Relaxed structures from a DFT study of interstitial Ge at the 30° Shockley partial in Ge (Fd-3m)

They can include metastable forms and reference structures, such as a clean host or a free molecule. Learned potentials proposed many of the starting structures, and made any amorphous part.

The defect in the dipole's cell (Ge577), relaxed in r2SCAN:
577
Lattice="21.4749 -19.7064 0.976 20.3655 19.7064 -0.8394 0 0 16.0607" pbc="T T T"
Ge 12.526 9.409 -0.322
Ge 28.773 10.258 -0.288
Ge 17.227 6.142 -0.161
Ge 24.186 6.148 -0.151
Ge 26.489 6.976 -0.21
Ge 26.471 9.424 -0.207
Ge 14.866 10.224 -0.197
Ge 14.905 12.692 -0.158
Ge 17.278 3.685 -0.101
Ge 19.548 6.96 -0.138
Ge 19.531 9.417 -0.142
Ge 21.849 10.238 -0.145
Ge 21.859 12.696 -0.106
Ge 17.24 13.516 -0.1
Ge 24.173 13.52 -0.141
Ge 24.213 15.976 -0.069
Ge 17.315 15.978 -0.008
Ge 19.646 16.811 -0.003
Ge 12.933 -0.429 0.149
Ge 15.197 0.403 0.065
Ge 26.858 -2.843 0.23
Ge 12.97 -2.899 0.282
Ge 29.323 -6.951 0.424
Ge 10.749 -6.3 0.457
Ge 10.742 -3.894 0.458
Ge 8.412 -7.018 0.582
Ge 31.717 -6.277 0.603
Ge 6.147 -2.891 0.704
Ge 32.097 -3.899 0.85
Ge 6.203 -0.406 0.88
Ge 3.948 0.432 0.981
Ge 34.318 -2.937 1.145
Ge 41.294 -0.421 1.121
Ge 39.006 0.416 1.188
Ge 4.232 2.89 1.205
Ge 6.602 3.689 1.282
Ge 34.297 -0.435 1.408
Ge 6.649 6.155 1.368
Ge 34.569 3.769 1.497
Ge 34.586 6.207 1.535
Ge 8.999 6.936 1.582
Ge 32.269 2.991 1.695
Ge 29.958 7.013 1.655
Ge 29.944 9.452 1.686
Ge 11.379 10.204 1.69
Ge 9.598 -0.652 1.792
Ge 30.159 -0.409 1.844
Ge 11.433 2.811 1.752
Ge 13.755 3.666 1.83
Ge 27.702 3.714 1.819
Ge 13.716 6.13 1.754
Ge 27.663 6.167 1.782
Ge 16.045 6.952 1.833
Ge 16.039 9.414 1.825
Ge 25.314 10.236 1.812
Ge 25.315 12.685 1.846
Ge 18.455 2.863 1.929
Ge 25.411 2.874 1.896
Ge 20.767 3.684 1.926
Ge 20.712 6.14 1.877
Ge 23.024 6.961 1.859
Ge 23.004 9.415 1.857
Ge 18.366 10.236 1.865
Ge 18.39 12.697 1.91
Ge 20.713 13.522 1.916
Ge 23.238 -0.413 2.033
Ge 25.534 0.417 1.977
Ge 20.771 15.98 2
Ge 23.088 16.814 1.965
Ge 16.282 -0.42 2.126
Ge 11.747 0.384 2.129
Ge 18.581 0.409 2.077
Ge 18.761 -16.816 2.198
Ge 21.085 -15.984 2.176
Ge 21.137 -13.525 2.247
Ge 21.058 -3.689 2.197
Ge 16.418 -2.875 2.217
Ge 23.365 -2.866 2.196
Ge 16.526 -12.686 2.305
Ge 23.465 -12.706 2.262
Ge 16.526 -10.237 2.329
Ge 23.483 -10.243 2.291
Ge 18.836 -9.419 2.289
Ge 25.814 -9.429 2.339
Ge 18.812 -6.965 2.273
Ge 25.8 -6.963 2.312
Ge 14.173 -6.164 2.342
Ge 21.123 -6.145 2.26
Ge 14.127 -3.711 2.287
Ge 28.125 -3.681 2.251
Ge 28.134 -6.145 2.402
Ge 9.583 -3.008 2.431
Ge 30.485 -2.87 2.434
Ge 32.274 0.636 2.361
Ge 30.503 -10.285 2.516
Ge 11.897 -9.459 2.451
Ge 11.882 -7.02 2.477
Ge 7.257 -6.212 2.609
Ge 32.9 -7.04 2.65
Ge 7.279 -3.774 2.657
Ge 35.247 -6.209 2.845
Ge 7.578 0.377 2.803
Ge 2.833 -0.42 2.983
Ge 0.548 0.42 3.049
Ge 35.477 -3.76 3.071
Ge 37.765 -2.899 3.05
Ge 37.921 -0.429 3.212
Ge 35.663 0.406 3.3
Ge 7.8 2.825 3.272
Ge 35.708 2.889 3.455
Ge 10.178 6.077 3.629
Ge 33.429 7.01 3.561
Ge 10.171 3.582 3.686
Ge 31.101 3.877 3.663
Ge 31.092 6.286 3.673
Ge 12.521 6.91 3.747
Ge 12.54 9.383 3.722
Ge 28.789 10.242 3.723
Ge 28.875 2.871 3.802
Ge 26.502 6.977 3.798
Ge 26.477 9.427 3.805
Ge 14.874 10.211 3.837
Ge 28.92 0.385 3.876
Ge 14.947 2.853 3.882
Ge 21.945 2.866 3.941
Ge 17.268 3.678 3.916
Ge 24.247 3.689 3.903
Ge 17.219 6.137 3.857
Ge 24.197 6.145 3.86
Ge 19.54 6.958 3.877
Ge 19.529 9.417 3.874
Ge 21.847 10.24 3.869
Ge 14.908 12.677 3.887
Ge 21.866 12.699 3.909
Ge 17.243 13.508 3.934
Ge 24.182 13.526 3.871
Ge 24.232 15.983 3.944
Ge 26.644 -0.416 4.021
Ge 22.083 0.412 4.038
Ge 19.787 -0.413 4.072
Ge 15.068 0.401 4.113
Ge 17.367 15.966 4.071
Ge 19.674 16.81 4.053
Ge 22.219 -16.813 4.176
Ge 17.641 -15.975 4.233
Ge 24.56 -15.984 4.197
Ge 17.588 -3.696 4.224
Ge 24.576 -3.693 4.21
Ge 19.889 -2.868 4.191
Ge 26.903 -2.863 4.228
Ge 12.762 -0.455 4.227
Ge 17.674 -13.519 4.294
Ge 24.62 -13.522 4.274
Ge 19.989 -12.698 4.265
Ge 26.961 -12.711 4.34
Ge 19.996 -10.24 4.293
Ge 15.367 -9.423 4.346
Ge 22.316 -9.423 4.295
Ge 15.344 -6.973 4.337
Ge 22.294 -6.965 4.276
Ge 24.617 -6.151 4.302
Ge 17.649 -6.15 4.281
Ge 12.968 -2.902 4.302
Ge 13.068 -10.265 4.427
Ge 26.99 -10.24 4.363
Ge 29.348 -6.946 4.439
Ge 29.332 -9.431 4.489
Ge 10.701 -6.171 4.481
Ge 10.682 -3.708 4.488
Ge 31.764 -3.609 4.522
Ge 8.408 -7.017 4.597
Ge 31.696 -6.108 4.56
Ge 6.19 -2.92 4.712
Ge 6.4 -0.453 4.827
Ge 34.15 -2.86 4.944
Ge 4.098 0.412 4.947
Ge 32.313 0.633 4.911
Ge 41.246 -0.421 5.194
Ge 4.255 2.882 5.21
Ge 34.46 -0.413 5.274
Ge 38.964 0.423 5.273
Ge 6.616 3.682 5.278
Ge 6.658 6.153 5.373
Ge 34.585 3.777 5.477
Ge 34.591 6.213 5.545
Ge 32.289 2.989 5.579
Ge 9.005 6.94 5.593
Ge 29.951 7.021 5.717
Ge 29.942 9.457 5.725
Ge 11.355 10.266 5.676
Ge 30.249 -0.379 5.842
Ge 11.403 2.791 5.783
Ge 27.706 3.697 5.811
Ge 13.709 6.11 5.785
Ge 27.661 6.157 5.793
Ge 25.309 10.242 5.819
Ge 18.457 2.864 5.939
Ge 25.411 2.87 5.913
Ge 13.739 3.643 5.857
Ge 20.764 3.687 5.934
Ge 20.713 6.142 5.886
Ge 16.04 6.938 5.857
Ge 23.023 6.962 5.865
Ge 16.042 9.401 5.851
Ge 23.003 9.415 5.868
Ge 18.369 10.225 5.887
Ge 18.396 12.686 5.932
Ge 25.31 12.687 5.863
Ge 20.72 13.517 5.934
Ge 25.515 0.414 6.03
Ge 20.802 15.975 6.033
Ge 23.115 16.814 5.988
Ge 16.315 -0.423 6.087
Ge 23.222 -0.415 6.073
Ge 18.601 0.41 6.053
Ge 18.761 -16.81 6.228
Ge 21.084 -15.979 6.202
Ge 21.067 -3.689 6.204
Ge 16.416 -2.878 6.218
Ge 23.382 -2.87 6.196
Ge 21.136 -13.52 6.268
Ge 16.532 -12.682 6.314
Ge 23.463 -12.697 6.282
Ge 16.527 -10.233 6.344
Ge 23.484 -10.236 6.308
Ge 18.838 -9.417 6.305
Ge 18.811 -6.963 6.292
Ge 25.81 -6.954 6.327
Ge 14.177 -6.168 6.349
Ge 21.123 -6.145 6.276
Ge 14.128 -3.715 6.305
Ge 28.116 -3.657 6.291
Ge 11.571 0.356 6.253
Ge 11.897 -9.463 6.437
Ge 25.816 -9.421 6.357
Ge 11.886 -7.026 6.438
Ge 28.144 -6.129 6.407
Ge 30.455 -2.799 6.397
Ge 30.5 -10.279 6.529
Ge 32.851 -6.951 6.626
Ge 7.251 -6.217 6.63
Ge 9.552 -2.997 6.581
Ge 7.259 -3.782 6.706
Ge 35.198 -6.165 6.845
Ge 2.906 -0.417 6.948
Ge 7.391 0.417 6.929
Ge 35.251 -3.695 6.984
Ge 37.612 -2.886 7.018
Ge 0.621 0.423 7.029
Ge 9.528 -0.645 7.258
Ge 37.752 -0.414 7.258
Ge 7.764 2.85 7.306
Ge 35.448 0.449 7.375
Ge 35.656 2.917 7.476
Ge 10.169 6.086 7.647
Ge 33.432 7.015 7.574
Ge 10.154 3.592 7.708
Ge 31.15 3.715 7.66
Ge 31.135 6.174 7.677
Ge 12.517 9.427 7.717
Ge 28.772 10.26 7.737
Ge 28.86 2.907 7.822
Ge 12.508 6.94 7.753
Ge 26.482 6.99 7.792
Ge 26.468 9.433 7.808
Ge 14.859 10.234 7.838
Ge 29.058 0.457 7.861
Ge 14.966 2.845 7.895
Ge 21.931 2.866 7.949
Ge 17.279 3.681 7.931
Ge 24.231 3.695 7.908
Ge 17.231 6.137 7.874
Ge 24.183 6.149 7.87
Ge 19.55 6.957 7.894
Ge 19.536 9.413 7.893
Ge 21.853 10.236 7.887
Ge 14.885 12.705 7.88
Ge 21.864 12.693 7.929
Ge 17.226 13.518 7.934
Ge 24.177 13.52 7.892
Ge 26.753 -0.402 8.013
Ge 22.023 0.411 8.049
Ge 17.282 15.98 8.036
Ge 24.227 15.975 7.973
Ge 19.626 16.811 8.039
Ge 19.73 -0.416 8.09
Ge 15.197 0.399 8.096
Ge 22.238 -16.811 8.189
Ge 24.575 -15.984 8.204
Ge 17.574 -3.694 8.232
Ge 24.562 -3.683 8.227
Ge 19.871 -2.87 8.191
Ge 12.933 -0.43 8.178
Ge 17.615 -15.98 8.253
Ge 17.661 -13.521 8.312
Ge 24.628 -13.523 8.283
Ge 19.98 -12.701 8.283
Ge 19.994 -10.242 8.309
Ge 22.315 -9.422 8.311
Ge 22.298 -6.963 8.29
Ge 17.637 -6.149 8.297
Ge 24.62 -6.143 8.314
Ge 12.97 -2.9 8.312
Ge 26.886 -2.854 8.252
Ge 26.968 -12.718 8.351
Ge 13.051 -10.244 8.442
Ge 26.99 -10.245 8.377
Ge 15.361 -9.427 8.362
Ge 15.333 -6.977 8.354
Ge 29.328 -9.427 8.504
Ge 29.333 -6.941 8.454
Ge 10.75 -6.3 8.486
Ge 10.743 -3.894 8.487
Ge 31.672 -3.581 8.505
Ge 8.414 -7.017 8.61
Ge 31.667 -6.081 8.583
Ge 6.158 -2.89 8.741
Ge 6.207 -0.405 8.914
Ge 34.043 -2.835 8.975
Ge 3.952 0.434 9.017
Ge 41.291 -0.421 9.159
Ge 39.002 0.417 9.229
Ge 4.235 2.892 9.238
Ge 6.604 3.692 9.314
Ge 34.266 -0.381 9.394
Ge 6.649 6.159 9.399
Ge 34.562 3.773 9.524
Ge 34.584 6.211 9.565
Ge 8.999 6.943 9.612
Ge 32.251 3.019 9.716
Ge 29.954 7.025 9.681
Ge 29.944 9.46 9.714
Ge 11.346 10.281 9.694
Ge 9.602 -0.652 9.824
Ge 11.435 2.81 9.782
Ge 27.668 3.773 9.798
Ge 13.717 6.13 9.781
Ge 27.646 6.209 9.784
Ge 25.317 10.235 9.837
Ge 25.397 2.884 9.913
Ge 13.757 3.666 9.859
Ge 20.715 6.137 9.907
Ge 16.045 6.956 9.863
Ge 23.026 6.959 9.886
Ge 16.037 9.42 9.854
Ge 23.008 9.413 9.887
Ge 18.365 10.237 9.895
Ge 18.384 12.698 9.938
Ge 25.32 12.683 9.875
Ge 20.709 13.521 9.945
Ge 23.213 -0.409 10.043
Ge 30.078 -0.36 9.959
Ge 25.502 0.426 9.979
Ge 18.457 2.859 9.959
Ge 20.767 3.682 9.954
Ge 20.764 15.98 10.029
Ge 23.085 16.812 9.997
Ge 18.581 0.406 10.104
Ge 18.76 -16.815 10.233
Ge 21.084 -15.984 10.209
Ge 21.035 -3.691 10.206
Ge 16.421 -2.877 10.245
Ge 23.331 -2.864 10.187
Ge 16.284 -0.423 10.155
Ge 11.75 0.384 10.16
Ge 21.136 -13.525 10.279
Ge 16.525 -12.685 10.335
Ge 23.463 -12.705 10.294
Ge 23.48 -10.243 10.323
Ge 18.835 -9.419 10.318
Ge 18.809 -6.966 10.302
Ge 25.796 -6.962 10.343
Ge 21.12 -6.146 10.286
Ge 14.129 -3.71 10.316
Ge 28.072 -3.666 10.311
Ge 32.231 0.665 10.345
Ge 16.524 -10.236 10.359
Ge 25.81 -9.427 10.37
Ge 14.174 -6.164 10.372
Ge 28.123 -6.134 10.426
Ge 30.39 -2.787 10.412
Ge 30.495 -10.276 10.544
Ge 11.898 -9.456 10.481
Ge 11.884 -7.018 10.507
Ge 9.591 -3.008 10.465
Ge 32.834 -6.931 10.644
Ge 7.262 -6.214 10.64
Ge 7.289 -3.776 10.691
Ge 7.583 0.378 10.835
Ge 35.189 -6.16 10.853
Ge 35.211 -3.694 10.992
Ge 37.593 -2.896 11.028
Ge 2.832 -0.421 11.015
Ge 0.547 0.42 11.082
Ge 37.875 -0.435 11.231
Ge 35.611 0.395 11.338
Ge 7.803 2.826 11.303
Ge 35.686 2.883 11.484
Ge 33.43 7.016 11.592
Ge 10.174 3.585 11.716
Ge 31.09 3.904 11.688
Ge 10.179 6.081 11.655
Ge 31.09 6.307 11.702
Ge 12.526 9.411 11.717
Ge 28.776 0.588 11.8
Ge 28.815 3.015 11.794
Ge 12.517 6.93 11.758
Ge 26.498 6.988 11.823
Ge 26.477 9.434 11.834
Ge 14.86 10.237 11.849
Ge 28.791 10.242 11.756
Ge 14.95 2.851 11.91
Ge 17.272 3.677 11.946
Ge 24.242 3.695 11.93
Ge 17.221 6.137 11.885
Ge 24.196 6.149 11.889
Ge 19.543 6.957 11.907
Ge 19.531 9.416 11.902
Ge 21.85 10.238 11.899
Ge 14.882 12.709 11.89
Ge 21.867 12.696 11.936
Ge 17.222 13.518 11.95
Ge 24.184 13.52 11.901
Ge 26.58 -0.385 12.031
Ge 21.943 2.867 11.969
Ge 17.28 15.98 12.046
Ge 24.235 15.978 11.971
Ge 19.784 -0.414 12.101
Ge 15.073 0.4 12.144
Ge 22.077 0.413 12.064
Ge 19.615 16.81 12.051
Ge 22.218 -16.814 12.208
Ge 24.558 -15.984 12.229
Ge 24.481 -3.69 12.212
Ge 19.89 -2.869 12.217
Ge 26.764 -2.846 12.211
Ge 17.625 -15.983 12.263
Ge 17.666 -13.525 12.324
Ge 24.618 -13.523 12.305
Ge 19.982 -12.703 12.296
Ge 19.989 -10.245 12.323
Ge 22.309 -9.427 12.325
Ge 22.285 -6.969 12.306
Ge 17.651 -6.149 12.312
Ge 24.603 -6.148 12.328
Ge 17.59 -3.696 12.254
Ge 12.975 -2.902 12.335
Ge 12.766 -0.455 12.258
Ge 26.958 -12.712 12.371
Ge 26.984 -10.242 12.394
Ge 15.368 -9.42 12.377
Ge 15.346 -6.971 12.368
Ge 13.07 -10.26 12.458
Ge 29.324 -9.431 12.52
Ge 29.33 -6.946 12.462
Ge 10.704 -6.171 12.512
Ge 10.689 -3.708 12.522
Ge 31.622 -3.556 12.527
Ge 8.411 -7.018 12.63
Ge 31.654 -6.063 12.614
Ge 6.192 -2.921 12.74
Ge 6.401 -0.454 12.856
Ge 32.24 0.632 12.898
Ge 34.031 -2.854 13.018
Ge 4.1 0.411 12.976
Ge 41.225 -0.423 13.215
Ge 4.255 2.88 13.239
Ge 34.382 -0.415 13.315
Ge 38.937 0.414 13.294
Ge 6.617 3.681 13.308
Ge 6.658 6.151 13.402
Ge 34.565 3.764 13.509
Ge 32.263 2.978 13.598
Ge 34.585 6.204 13.576
Ge 9.005 6.938 13.621
Ge 30.04 -0.231 13.677
Ge 11.36 10.251 13.693
Ge 11.404 2.793 13.812
Ge 27.683 3.745 13.847
Ge 13.706 6.118 13.8
Ge 27.651 6.19 13.83
Ge 29.954 7.023 13.754
Ge 29.945 9.459 13.761
Ge 25.401 2.884 13.947
Ge 13.739 3.648 13.88
Ge 20.716 6.14 13.919
Ge 16.038 6.946 13.877
Ge 23.027 6.96 13.9
Ge 16.035 9.411 13.864
Ge 23.004 9.414 13.9
Ge 18.365 10.231 13.908
Ge 25.313 10.233 13.857
Ge 18.39 12.693 13.946
Ge 25.311 12.681 13.897
Ge 18.461 2.863 13.971
Ge 20.77 3.685 13.968
Ge 20.716 13.519 13.954
Ge 20.776 15.978 14.03
Ge 23.098 16.812 14
Ge 30.05 -2.621 14.13
Ge 16.321 -0.422 14.121
Ge 23.207 -0.412 14.106
Ge 18.609 0.409 14.088
Ge 25.491 0.428 14.062
Ge 21.074 -15.984 14.23
Ge 21.054 -3.689 14.242
Ge 27.89 -3.68 14.249
Ge 23.36 -2.866 14.235
Ge 18.748 -16.818 14.254
Ge 21.129 -13.526 14.298
Ge 16.525 -12.688 14.345
Ge 23.456 -12.703 14.312
Ge 23.475 -10.242 14.339
Ge 18.835 -9.42 14.337
Ge 18.808 -6.965 14.324
Ge 21.12 -6.146 14.308
Ge 14.136 -3.713 14.339
Ge 16.425 -2.877 14.254
Ge 11.572 0.357 14.283
Ge 16.524 -10.237 14.375
Ge 25.806 -9.428 14.387
Ge 25.791 -6.962 14.359
Ge 14.18 -6.166 14.381
Ge 28.122 -6.138 14.427
Ge 11.899 -9.461 14.47
Ge 11.889 -7.025 14.47
Ge 30.501 -10.282 14.553
Ge 32.864 -6.973 14.632
Ge 9.552 -2.997 14.611
Ge 7.251 -6.219 14.661
Ge 7.259 -3.783 14.736
Ge 35.204 -6.165 14.877
Ge 35.253 -3.697 15.025
Ge 37.607 -2.889 15.043
Ge 2.9 -0.42 14.97
Ge 0.614 0.42 15.048
Ge 7.391 0.416 14.958
Ge 9.528 -0.645 15.286
Ge 37.731 -0.417 15.284
Ge 7.764 2.848 15.336
Ge 35.414 0.421 15.416
Ge 35.639 2.896 15.508
Ge 33.432 7.012 15.606
Ge 10.154 3.59 15.737
Ge 31.153 3.697 15.698
Ge 10.17 6.084 15.675
Ge 31.14 6.162 15.713
Ge 29.023 0.499 15.848
Ge 28.846 2.937 15.847
Ge 12.512 6.929 15.778
Ge 31.529 -1.833 15.864
Ge 14.964 2.851 15.923
Ge 26.738 -0.388 16.042
Ge 21.937 2.865 15.988
Ge 24.238 3.694 15.953
Ge 19.738 -0.415 16.131
Ge 22.034 0.409 16.097
Ge 22.234 -16.814 16.214
Ge 24.572 -15.987 16.232
Ge 19.882 -2.869 16.239
Ge 17.601 -15.992 16.281
Ge 17.655 -13.53 16.341
Ge 24.625 -13.526 16.312
Ge 19.975 -12.707 16.313
Ge 19.991 -10.246 16.34
Ge 22.311 -9.425 16.343
Ge 22.294 -6.964 16.323
Ge 17.639 -6.148 16.33
Ge 24.615 -6.142 16.349
Ge 17.582 -3.693 16.272
Ge 24.545 -3.681 16.274
Ge 26.967 -12.723 16.379
Ge 26.989 -10.251 16.405
Ge 15.361 -9.428 16.393
Ge 15.334 -6.977 16.386
Ge 13.051 -10.247 16.474
Ge 29.33 -9.438 16.53
